Relaxed structures: I4/mmm In(101) on Fm-3m Co(111)

4 cells of In(101) on 7 of Co(111), with [1-1-1] along [2-31]; the film is strained by −0.9% and −1.6% in the plane and +2.2% along its normal. The learned potential PET-MAD placed the film on the substrate, for up to three pairs of terminations. DFT then relaxed up to 6 Å on each side of the interface, with the rest of the substrate held and the rest of the film rigid, and the same atoms of each slab alone.

The strained slab of I4/mmm In(101) alone (In20), relaxed in r2SCAN+rVV10:
20
Lattice="-1.2382 6.4341 0 -4.953 -4.2894 0 0 0 24" pbc="T T F"
In -4.228 -3.174 6.537
In -1.751 -1.029 6.537
In -4.847 0.043 6.537
In -2.37 2.188 6.537
In -3.618 -1.384 9.277
In -1.141 0.76 9.277
In -4.237 1.833 9.277
In -1.761 3.977 9.277
In -3.012 0.41 11.993
In -0.536 2.555 11.993
In -3.631 3.627 11.993
In -1.155 5.772 11.993
In -4.261 -3.159 14.675
In -1.785 -1.015 14.675
In -4.881 0.058 14.675
In -2.404 2.203 14.675
In -3.644 -1.359 17.407
In -1.168 0.786 17.407
In -4.263 1.858 17.407
In -1.787 4.003 17.407
